Relaxed structures: Cmce LaOS(111) on F-43m GaAs(110)

2 cells of LaOS(111) on 5 of GaAs(110), with [1-10] along [1-1-2]; the film is strained by +1.7% and −4.3% in the plane and +1.4% along its normal. The learned potential PET-MAD placed the film on the substrate, for up to three pairs of terminations. DFT then relaxed up to 6 Å on each side of the interface, with the rest of the substrate held and the rest of the film rigid, and the same atoms of each slab alone.

The interface (60 As, 60 Ga, 40 La, 40 O and 40 S atoms), relaxed in r2SCAN+rVV10:
240
Lattice="3.9949 5.6497 0 -11.9848 11.2994 0 0 0 57.6" pbc="T T F"
As -0.008 1.229 6.707
As -4.003 6.878 6.707
As -0.008 6.878 6.707
As -7.998 12.528 6.707
As -4.003 12.528 6.707
Ga -2.005 2.421 7.376
Ga -6 8.071 7.376
Ga -2.005 8.071 7.376
Ga -9.995 13.72 7.376
Ga -6 13.72 7.376
Ga -0.001 0.015 8.86
Ga -3.996 5.665 8.86
Ga -0.001 5.665 8.86
Ga -7.991 11.314 8.86
Ga -3.996 11.314 8.86
As -2 4.246 8.96
As 1.995 4.246 8.96
As -9.99 9.896 8.96
As -5.995 9.896 8.96
As -2 9.896 8.96
As -0.001 1.387 10.926
As -3.996 7.037 10.926
As -0.001 7.037 10.926
As -7.991 12.686 10.926
As -3.996 12.687 10.926
Ga -1.998 2.811 10.958
Ga -5.992 8.46 10.958
Ga -1.998 8.46 10.958
Ga -9.987 14.11 10.958
Ga -5.992 14.11 10.958
Ga 0 0 12.94
As -1.997 4.237 12.94
As 1.998 4.237 12.94
Ga -3.995 5.65 12.94
Ga 0 5.65 12.94
As -9.987 9.887 12.94
As -5.992 9.887 12.94
As -1.997 9.887 12.94
Ga -7.99 11.299 12.94
Ga -3.995 11.299 12.94
As 0 1.412 14.937
Ga -1.997 2.825 14.937
Ga 1.998 2.825 14.937
As -3.995 7.062 14.937
As 0 7.062 14.937
Ga -5.992 8.475 14.937
Ga -1.997 8.475 14.937
As -7.99 12.712 14.937
As -3.995 12.712 14.937
Ga -5.992 14.124 14.937
Ga 0 0 16.935
As -1.997 4.237 16.935
As 1.998 4.237 16.935
Ga -3.995 5.65 16.935
Ga 0 5.65 16.935
As -9.987 9.887 16.935
As -5.992 9.887 16.935
As -1.997 9.887 16.935
Ga -7.99 11.299 16.935
Ga -3.995 11.299 16.935
As 0 1.412 18.932
Ga -1.997 2.825 18.932
Ga 1.998 2.825 18.932
As -3.995 7.062 18.932
As 0 7.062 18.932
Ga -5.992 8.475 18.932
Ga -1.997 8.475 18.932
As -7.99 12.712 18.932
As -3.995 12.712 18.932
Ga -5.992 14.124 18.932
Ga 0 0 20.93
As -1.997 4.237 20.93
As 1.998 4.237 20.93
Ga -3.995 5.65 20.93
Ga 0 5.65 20.93
As -9.987 9.887 20.93
As -5.992 9.887 20.93
As -1.997 9.887 20.93
Ga -7.99 11.299 20.93
Ga -3.995 11.299 20.93
As 0 1.412 22.927
Ga -1.997 2.825 22.927
Ga 1.998 2.825 22.927
As -3.995 7.062 22.927
As 0 7.062 22.927
Ga -5.992 8.475 22.927
Ga -1.997 8.475 22.927
As -7.99 12.712 22.927
As -3.995 12.712 22.927
Ga -5.992 14.124 22.927
As 1.992 4.245 24.922
As -2.02 4.253 24.909
Ga -4.026 5.656 24.92
Ga -0.016 5.664 24.917
As -5.997 9.844 24.944
As -9.981 9.868 24.927
Ga -11.978 11.293 24.898
Ga -7.975 11.274 24.893
Ga -4.008 11.287 24.945
As -2.015 9.859 24.96
As -0.031 1.515 26.84
As -4.015 7.063 26.942
As -0.034 7.114 26.907
As -7.959 12.731 26.881
Ga -9.96 14.131 26.922
Ga -5.921 14.078 26.913
Ga -2.043 2.907 26.951
Ga -6.042 8.439 26.975
As -3.99 12.602 27.008
Ga -2.043 8.544 27.066
Ga -0.04 5.256 28.44
Ga -8.034 16.663 28.396
Ga -4.06 5.218 28.522
Ga -7.942 10.941 28.487
As -10.026 9.824 28.914
As 2.006 4.082 29.037
Ga -4.034 11.065 28.993
As -2.018 4.052 29.144
As -6.026 9.654 29.07
As -2.01 9.657 29.266
S -4.494 12.611 30.715
S -0.762 3.692 31.867
La -1.898 6.667 31.945
La -6.011 8.18 32
La -9.941 9.465 32.034
La 1.943 5.208 32.079
O -3.698 8.125 32.224
O -7.719 16.61 32.244
O 0.346 6.823 32.26
O -7.69 9.681 32.365
S -4.62 12.008 32.72
S -3.755 4.734 33.17
S -5.719 5.5 33.175
S -7.595 13.07 33.156
S -9.519 13.896 33.349
S -0.607 3.585 33.971
O -1.723 7.278 34.139
O -9.76 10.113 34.241
O 2.229 5.94 34.257
O -5.728 8.798 34.266
La -3.363 8.979 34.382
La -11.413 11.872 34.425
La 0.616 7.651 34.473
La -7.444 10.426 34.532
La 1.715 4.3 35.898
La -2.287 5.69 35.856
La -6.217 7.116 35.882
La -6.375 14.201 35.901
O 0.025 6.041 36.225
O -3.896 7.439 36.169
O -7.997 8.743 36.192
S -0.96 9.871 36.176
S -9.018 12.732 36.189
O -7.905 15.936 36.202
S -0.046 2.245 37.186
S -2.03 2.925 37.212
S -4.041 10.72 37.186
S -6.025 11.399 37.212
O 1.897 4.772 38.188
O -2.16 6.175 38.227
O -6.092 7.597 38.188
S -1.098 9.372 38.205
S -9.088 12.197 38.205
O -6.155 14.649 38.227
La 0.2 6.497 38.547
La -7.79 9.322 38.547
La -3.78 7.909 38.556
La -7.775 16.383 38.556
La 1.342 3.158 39.89
La -2.639 4.568 39.902
La -2.652 11.632 39.89
La -6.634 13.043 39.902
S -1.336 1.69 40.244
O -0.277 4.888 40.22
S -5.331 10.165 40.244
O -4.272 13.363 40.22
O -4.332 6.295 40.261
O -8.327 14.769 40.261
S -0.415 8.143 41.233
S -8.405 10.968 41.233
S -2.399 8.823 41.259
S -10.389 11.648 41.259
O -2.467 5.021 42.235
O -6.462 13.495 42.235
O 1.466 3.598 42.274
O -6.524 6.423 42.274
S 2.527 6.795 42.252
S -5.463 9.62 42.252
La -0.154 5.332 42.603
La -4.164 6.746 42.594
La -8.144 8.157 42.603
La -8.159 15.22 42.594
La 0.987 1.992 43.949
La -3.022 3.406 43.937
La -3.008 10.466 43.949
La -7.017 11.881 43.937
O -0.706 3.718 44.308
O -4.641 5.137 44.266
S -1.705 7.589 44.291
S -9.695 10.413 44.291
O -4.701 12.193 44.308
O -8.636 13.611 44.266
S 3.21 5.567 45.28
S 1.227 6.246 45.306
S -4.78 8.392 45.28
S -6.763 9.071 45.306
O 1.168 2.494 46.277
O -2.888 3.867 46.312
S -1.836 7.074 46.313
S -9.826 9.899 46.313
O -2.827 10.969 46.277
O -6.883 12.342 46.312
La -0.532 4.199 46.603
La -4.481 5.609 46.601
La -4.527 12.674 46.603
La -8.476 14.084 46.601
La 0.582 0.836 47.963
La -3.413 9.31 47.963
La 0.591 7.944 48.06
La -7.399 10.769 48.06
O -1.058 2.533 48.229
O -5.053 11.007 48.229
O -1.071 9.662 48.269
O -9.061 12.487 48.269
S 1.873 4.729 48.839
S -6.117 7.554 48.839
S -1.094 5.844 49.216
S -9.084 8.669 49.216
S -3.037 6.618 49.252
S -7.032 15.092 49.252
O 0.84 1.611 50.155
O -3.084 3.224 50.232
O -3.155 10.085 50.155
O -7.079 11.698 50.232
La -0.755 3.214 50.405
La -4.895 4.723 50.403
La -4.75 11.689 50.405
La -8.89 13.198 50.403
S 1.888 4.705 50.938
S -6.102 7.53 50.938

The strained slab of Cmce LaOS(111) alone (40 La, 40 O and 40 S atoms), relaxed in r2SCAN+rVV10:
120
Lattice="3.9949 5.6497 0 -11.9848 11.2994 0 0 0 33.6" pbc="T T F"
S -0.7 3.818 7.063
S -4.696 12.29 7.066
La 1.932 5.313 7.615
La -1.915 6.611 7.619
La -6.058 8.136 7.615
La -9.906 9.434 7.619
O -3.726 8.105 7.787
O -7.72 16.579 7.787
O 0.337 6.906 7.862
O -7.655 9.729 7.862
S -3.77 4.732 8.819
S -5.713 5.511 8.845
S -7.768 13.205 8.819
S -9.709 13.987 8.845
S -0.694 3.802 9.176
S -4.69 12.273 9.18
O 2.236 5.977 9.797
O -1.747 7.317 9.757
O -5.754 8.8 9.796
O -9.737 10.14 9.757
La -3.41 9.024 9.966
La -11.4 11.848 9.966
La 0.587 7.667 10.073
La -7.403 10.491 10.073
La 1.71 4.308 11.431
La -2.335 5.721 11.433
La -6.28 7.132 11.432
La -6.33 14.194 11.433
O -3.922 7.462 11.735
S -0.989 9.897 11.747
S -8.978 12.721 11.747
O -7.918 15.936 11.735
O 0.011 6.011 11.778
O -7.979 8.836 11.779
S -0.059 2.256 12.742
S -4.054 10.73 12.742
S -2.043 2.935 12.768
S -6.038 11.41 12.768
O 1.884 4.783 13.744
O -6.105 7.608 13.744
O -2.173 6.185 13.784
S -1.112 9.382 13.761
S -9.101 12.207 13.761
O -6.168 14.66 13.784
La 0.187 6.508 14.104
La -3.793 7.919 14.112
La -7.803 9.333 14.104
La -7.788 16.394 14.112
La 1.329 3.168 15.447
La -2.666 11.643 15.447
La -2.652 4.579 15.459
La -6.647 13.053 15.459
S -1.349 1.701 15.8
O -0.29 4.899 15.776
O -4.345 6.305 15.817
S -5.344 10.176 15.8
O -4.285 13.374 15.776
O -8.34 14.78 15.817
S -0.429 8.154 16.789
S -2.412 8.833 16.815
S -8.418 10.979 16.789
S -10.402 11.658 16.815
O 1.453 3.609 17.83
O -2.48 5.031 17.791
O -6.537 6.434 17.83
S 2.514 6.806 17.808
S -5.476 9.631 17.808
O -6.475 13.506 17.791
La -0.167 5.343 18.159
La -4.177 6.756 18.151
La -8.157 8.168 18.159
La -8.172 15.231 18.151
La 0.974 2.002 19.505
La -3.035 3.417 19.493
La -3.021 10.477 19.505
La -7.03 11.891 19.493
O -4.654 5.147 19.823
S -1.719 7.599 19.847
S -9.708 10.424 19.847
O -8.649 13.622 19.823
O -0.72 3.729 19.864
O -4.714 12.203 19.864
S 3.197 5.577 20.836
S -4.793 8.402 20.836
S 1.214 6.257 20.862
S -6.776 9.082 20.862
O 1.154 2.505 21.833
O -2.84 10.979 21.833
O -2.901 3.878 21.869
S -1.849 7.085 21.869
S -9.839 9.91 21.869
O -6.896 12.352 21.869
La -0.545 4.21 22.159
La -4.495 5.62 22.158
La -4.54 12.684 22.159
La -8.489 14.094 22.158
La 0.569 0.846 23.519
La -3.426 9.32 23.519
La 0.578 7.955 23.616
La -7.412 10.78 23.616
O -1.071 2.543 23.786
O -1.084 9.673 23.825
O -5.066 11.018 23.786
O -9.074 12.498 23.825
S 1.859 4.74 24.395
S -6.13 7.564 24.395
S -1.107 5.855 24.772
S -3.051 6.628 24.808
S -9.097 8.679 24.772
S -7.046 15.103 24.808
O 0.827 1.621 25.711
O -3.168 10.096 25.711
O -3.097 3.234 25.788
O -7.092 11.709 25.788
La -0.768 3.225 25.961
La -4.908 4.734 25.959
La -4.763 11.699 25.961
La -8.903 13.209 25.959
S 1.875 4.715 26.494
S -6.115 7.54 26.494
